Relaxed structures: Hg0.25Mg0.75S0.375Se0.3125Te0.3125/In0.1875Al0.8125As0.25Sb0.75 on GaSb(110)

Each layer is strained to the substrate's lattice, and an alloy is one quasirandom cell.

Bulk Hg0.25Mg0.75S0.375Se0.3125Te0.3125, strained in its (110) plane (4 Hg, 12 Mg, 6 S, 5 Se and 5 Te atoms), relaxed in r2SCAN+rVV10:
32
Lattice="8.6394 0 0 0 12.218 0 0 0 8.4424" pbc="T T T"
Mg 4.419 11.928 0.931
Se 2.091 4.746 1.038
Te 6.547 4.682 1.03
Se 2.165 10.578 1.05
Mg 8.574 11.961 0.967
Hg 4.269 6.279 1.085
Mg 0.115 6.358 1.126
S 6.493 10.552 1.054
Te 4.341 1.531 3.04
Mg 2.131 3.137 2.984
Mg 6.492 9.03 3.008
Te 8.612 1.463 3.153
S 8.638 7.723 3.181
S 4.31 7.84 3.182
Mg 2.142 9.106 3.238
Mg 6.498 3.244 3.383
Mg 8.408 6.304 5.238
Te 2.075 4.699 5.257
S 6.512 4.7 5.35
Hg 4.355 6.289 5.309
S 2.117 10.515 5.291
Te 6.555 10.552 5.301
Hg 4.219 12.091 5.264
Mg 0.24 12.084 5.378
Mg 6.503 3.027 7.216
Mg 2.194 9.134 7.329
Se 8.566 1.406 7.414
Hg 2.157 2.933 7.447
Se 0.008 7.716 7.397
S 4.296 7.824 7.414
Se 4.398 1.464 7.451
Mg 6.43 9.029 7.572

A superlattice of the two layers (26 Al, 8 As, 8 Hg, 6 In, 24 Mg, 12 S, 24 Sb, 10 Se and 10 Te atoms), relaxed in r2SCAN:
128
Lattice="8.6394 0 0 0 12.218 0 0 0 34.1459" pbc="T T T"
Se 2.167 4.574 0.939
Hg 4.308 6.436 0.87
Se 2.149 10.445 1.023
S 6.48 10.435 0.989
Mg 4.378 11.819 0.997
Mg 8.57 11.853 1.02
Te 6.498 4.649 1.217
Mg 0.169 6.18 1.216
Mg 2.162 2.95 2.905
Mg 6.49 8.799 2.948
Te 4.357 1.345 3.136
Te 8.63 1.311 3.22
S 0.024 7.56 3.247
S 4.303 7.681 3.222
Mg 2.155 8.923 3.266
Mg 6.494 3.063 3.462
Te 2.099 4.52 5.193
Te 6.59 10.345 5.247
Hg 4.374 6.127 5.334
Mg 8.435 6.122 5.289
S 2.129 10.345 5.31
S 6.533 4.528 5.41
Mg 0.248 11.907 5.431
Hg 4.263 11.883 5.36
Mg 6.501 2.848 7.257
Hg 2.159 2.781 7.405
Se 0.031 7.553 7.423
S 4.314 7.645 7.448
Mg 2.225 8.964 7.357
Se 8.568 1.234 7.451
Se 4.401 1.298 7.506
Mg 6.438 8.863 7.557
Mg 4.402 11.78 9.437
Mg 8.56 11.788 9.442
Se 2.111 4.544 9.49
Te 6.575 4.5 9.503
Se 2.165 10.417 9.514
S 6.479 10.394 9.472
Hg 4.289 6.088 9.573
Mg 0.147 6.172 9.575
Mg 2.144 2.922 11.439
Mg 6.502 8.875 11.419
Te 4.361 1.333 11.575
S 0.013 7.582 11.591
S 4.32 7.697 11.641
Te 8.634 1.236 11.661
Mg 2.146 8.96 11.708
Mg 6.527 3.032 11.834
Mg 8.452 6.14 13.613
Te 2.062 4.508 13.687
S 6.541 4.556 13.744
Hg 4.342 6.042 13.669
S 2.131 10.308 13.808
Te 6.57 10.328 13.754
Hg 4.242 11.864 13.81
Mg 0.256 11.891 13.939
Mg 6.482 2.903 15.633
Se 0.014 1.452 15.791
Se 0.054 7.575 15.764
Se 4.305 1.394 15.897
Mg 2.232 9.057 15.938
S 4.242 7.469 16.012
Mg 6.393 8.754 16.007
Hg 2.173 3.135 16.199
Al 4.224 0.046 17.935
Sb 6.364 4.545 17.865
Al 4.249 6.171 17.939
Sb 6.379 10.74 17.937
In 0.012 6.122 18.01
As 2.248 10.79 17.967
In 0.062 0.063 18.078
As 2.239 4.728 18.191
Sb 4.257 7.841 20.043
Sb 4.285 1.649 20.07
Al 6.558 3.106 20.091
Al 2.1 3.192 20.133
Sb 0.044 7.969 20.115
Al 2.199 9.544 20.103
As 0.047 1.748 20.151
Al 6.43 9.366 20.161
Al 0.134 0.189 22.129
Sb 6.491 4.829 22.124
Al 4.166 0.088 22.219
Al 0.037 6.349 22.212
Al 4.28 6.303 22.193
As 2.137 10.881 22.231
Sb 2.147 4.744 22.306
Sb 6.48 10.941 22.295
Sb 0.133 1.678 24.332
Sb 0.043 7.921 24.343
Sb 4.162 1.575 24.412
In 6.439 3.169 24.364
Sb 4.258 7.813 24.395
Al 6.454 9.339 24.43
Al 2.169 9.518 24.386
Al 2.179 3.315 24.55
Al 4.183 0.059 26.588
As 2.22 4.664 26.625
Al 4.176 6.204 26.567
In 0.097 6.253 26.583
As 2.218 10.783 26.585
Sb 6.391 10.804 26.633
In 0.082 0.145 26.656
Sb 6.397 4.719 26.671
Sb 4.266 1.662 28.708
Al 2.088 3.226 28.666
Sb 4.233 7.811 28.693
Al 2.174 9.5 28.734
As 0.055 1.768 28.768
Al 6.561 3.088 28.758
Sb 0.049 7.919 28.821
Al 6.433 9.298 28.801
Al 0.122 0.237 30.735
Sb 6.496 4.779 30.83
Al 4.279 6.241 30.815
As 2.118 10.923 30.804
Al 4.166 0.123 30.866
Sb 2.121 4.703 30.91
Al 0.017 6.33 30.93
Sb 6.489 10.967 30.89
Sb 4.292 7.99 32.819
Al 2.073 9.452 32.87
In 6.473 3.029 33.006
Al 6.542 9.389 33.049
Sb 0.117 1.462 33.075
Sb 4.17 1.491 33.119
Al 2.13 3.158 33.092
Sb 0.017 7.82 33.112
